Relaxed surfaces of Zr6CN2 (C2/m)

Miller indices refer to the conventional cell with roughly a = 5.7 Å, b = 9.8 Å, c = 5.7 Å, beta = 109.5°. A slab's termination, or an adsorbate's site, needn't be the most stable one. Unless it was free, the lattice is the bulk crystal's, which may come from another functional.

A (110) slab (2 C, 4 N and 12 Zr atoms), relaxed in RPBE:
18
Lattice="5.7028 0 0 -1.1362 5.6987 0 0 0 23.5479" pbc="T T F"
Zr 3.176 3.587 7.652
Zr 2.308 0.634 8.4
N 4.104 1.956 8.644
Zr 0.332 3.112 9.082
C 2.144 4.526 9.353
Zr 5.073 0.223 9.736
N 1.306 1.381 10.199
Zr 3.077 2.782 10.568
Zr 1.159 5.339 11.319
Zr 0.42 2.039 12.229
Zr 4.206 4.595 12.98
N 1.409 0.298 13.349
Zr 3.346 1.455 13.812
C -0.565 2.851 14.195
Zr 1.247 4.265 14.466
N 3.179 5.421 14.904
Zr 0.407 1.045 15.148
Zr 4.107 3.79 15.896

A (110) slab with CO added as an adsorbate (3 C, 4 N, 1 O and 12 Zr atoms), relaxed in RPBE with the first 10 atoms held:
20
Lattice="5.7028 0 0 -1.1362 5.6987 0 0 0 23.5479" pbc="T T F"
Zr 3.176 3.587 6.402
Zr 2.308 0.634 7.15
N 4.104 1.956 7.394
Zr 0.332 3.112 7.832
C 2.144 4.526 8.103
Zr 5.073 0.223 8.486
N 1.306 1.381 8.949
Zr 3.077 2.782 9.318
Zr 1.159 5.339 10.069
Zr 0.42 2.039 10.979
Zr 4.234 4.599 11.716
N 1.412 0.279 12.113
Zr 3.284 1.427 12.735
C 5.099 2.828 12.911
Zr 1.268 4.196 13.263
N 3.214 5.385 13.689
Zr 0.448 1.108 13.936
C 2.324 2.441 14.459
Zr 4.14 3.779 14.65
O 1.211 2.741 15.259

A (110) slab with CO added as an adsorbate (3 C, 4 N, 1 O and 12 Zr atoms), relaxed in RPBE with the first 10 atoms held:
20
Lattice="5.7028 0 0 -1.1362 5.6987 0 0 0 23.5479" pbc="T T F"
Zr 3.176 3.587 6.402
Zr 2.308 0.634 7.15
N 4.104 1.956 7.394
Zr 0.332 3.112 7.832
C 2.144 4.526 8.103
Zr 5.073 0.223 8.486
N 1.306 1.381 8.949
Zr 3.077 2.782 9.318
Zr 1.159 5.339 10.069
Zr 0.42 2.039 10.979
Zr 4.169 4.606 11.691
N 1.386 0.319 12.134
Zr 3.357 1.45 12.53
C 5.083 2.873 12.979
Zr 1.161 4.306 13.353
N 3.243 5.429 13.544
Zr 0.422 1.051 13.97
Zr 4.072 3.872 14.711
C 0.258 4.982 15.135
O -0.659 5.528 15.971
